Relaxed structures: Cmc21 WP2(010) on P63/mmc Mg(10-10)

5 cells of WP2(010) on 5 of Mg(10-10), with [201] along [2-423]; the film is strained by +3.3% and +0.9% in the plane and −0.9% along its normal. The learned potential PET-MAD placed the film on the substrate, for up to three pairs of terminations. DFT then relaxed up to 6 Å on each side of the interface, with the rest of the substrate held and the rest of the film rigid, and the same atoms of each slab alone.

The strained slab of Cmc21 WP2(010) alone (60 P and 30 W atoms), relaxed in r2SCAN+rVV10:
90
Lattice="-6.2835 5.2365 0 -9.4253 -5.2365 0 0 0 28.8" pbc="T T F"
P -7.494 -3.663 6.692
P -13.149 -1.569 6.692
P -8.122 -0.521 6.693
P -3.095 0.526 6.692
P -8.751 2.621 6.692
W -11.481 -2.871 7.953
W -6.455 -1.824 7.953
W -1.428 -0.776 7.953
W -12.11 0.271 7.953
W -7.083 1.318 7.953
P -9.228 -4.044 8.059
P -9.857 -0.902 8.059
P -4.83 0.146 8.059
P -10.485 2.24 8.059
P -5.458 3.288 8.059
P -6.718 -3.517 9.69
P -12.373 -1.422 9.69
P -7.346 -0.375 9.69
P -2.319 0.672 9.69
P -7.974 2.767 9.69
W -8.946 -2.342 9.886
W -3.919 -1.294 9.886
W -14.601 -0.247 9.886
W -9.574 0.8 9.886
W -4.547 1.848 9.886
P -10.134 -4.223 11.087
P -10.762 -1.081 11.087
P -5.735 -0.034 11.087
P -11.39 2.061 11.087
P -6.364 3.108 11.087
P -7.962 -2.117 12.213
P -2.936 -1.07 12.213
P -13.618 -0.022 12.213
P -8.591 1.025 12.213
P -3.564 2.072 12.213
W -6.137 -3.409 13.364
W -11.792 -1.314 13.364
W -6.766 -0.267 13.364
W -1.739 0.78 13.364
W -7.394 2.875 13.364
P -9.569 -2.499 13.638
P -4.543 -1.452 13.638
P -10.198 0.643 13.638
P -5.171 1.69 13.638
P -5.799 4.832 13.638
P -12.079 -3.02 15.166
P -7.052 -1.972 15.166
P -2.026 -0.925 15.166
P -12.707 0.122 15.166
P -7.681 1.169 15.166
W -8.646 -3.929 15.44
W -9.274 -0.787 15.44
W -4.248 0.26 15.44
W -9.903 2.355 15.44
W -4.876 3.402 15.44
P -10.472 -2.634 16.592
P -5.445 -1.587 16.592
P -11.101 0.508 16.592
P -6.074 1.555 16.592
P -6.702 4.697 16.592
P -7.614 -3.698 17.737
P -13.269 -1.603 17.737
P -8.242 -0.556 17.737
P -3.215 0.491 17.737
P -8.87 2.586 17.737
W -11.462 -2.864 18.923
W -6.435 -1.817 18.923
W -1.409 -0.77 18.923
W -12.091 0.278 18.923
W -7.064 1.325 18.923
P -9.264 -4.046 19.094
P -9.893 -0.904 19.094
P -4.866 0.144 19.094
P -10.521 2.238 19.094
P -5.494 3.286 19.094
P -6.714 -3.521 20.833
W -8.961 -2.344 20.797
P -12.369 -1.426 20.833
W -3.934 -1.296 20.797
P -7.343 -0.379 20.833
W -14.616 -0.249 20.797
P -2.316 0.668 20.833
W -9.589 0.798 20.797
W -4.562 1.846 20.797
P -7.971 2.763 20.833
P -9.954 -4.187 22.138
P -10.583 -1.045 22.138
P -5.556 0.002 22.138
P -11.211 2.097 22.138
P -6.184 3.144 22.138
